Relaxed crystal structures

Sr2PdO3 (C2/c), relaxed in HSE06:
{"group": "C2/c", "cell": {"a": 13.399, "b": 3.55, "c": 7.938, "beta": 107.23}, "sites": [["Sr", "8f", 0.3523, 0.0166, 0.1763], ["Pd", "4a", 0, 0, 0], ["O", "4e", 0, 0.0506, 0.25], ["O", "8f", 0.1593, 0.001, 0.0797]]}

Li2PdO3 (C2/m), relaxed in HSE06:
{"group": "C2/m", "cell": {"a": 5.087, "b": 8.801, "c": 5.076, "beta": 109.61}, "sites": [["Li", "2a", 0, 0, 0], ["Li", "2d", 0, 0.5, 0.5], ["Li", "4g", 0, 0.3364, 0], ["Pd", "4h", 0, 0.1667, 0.5], ["O", "4i", 0.2284, 0, 0.7335], ["O", "8j", 0.2486, 0.1748, 0.2698]]}

CsPd2O3 (R-3m), relaxed in HSE06:
{"group": "R-3m", "cell": {"a": 6.168, "c": 20.309}, "sites": [["Cs", "6c", 0, 0, 0.1716], ["Pd", "3a", 0, 0, 0], ["Pd", "9e", 0.5, 0, 0], ["O", "18h", 0.1674, 0.8326, 0.7142]]}
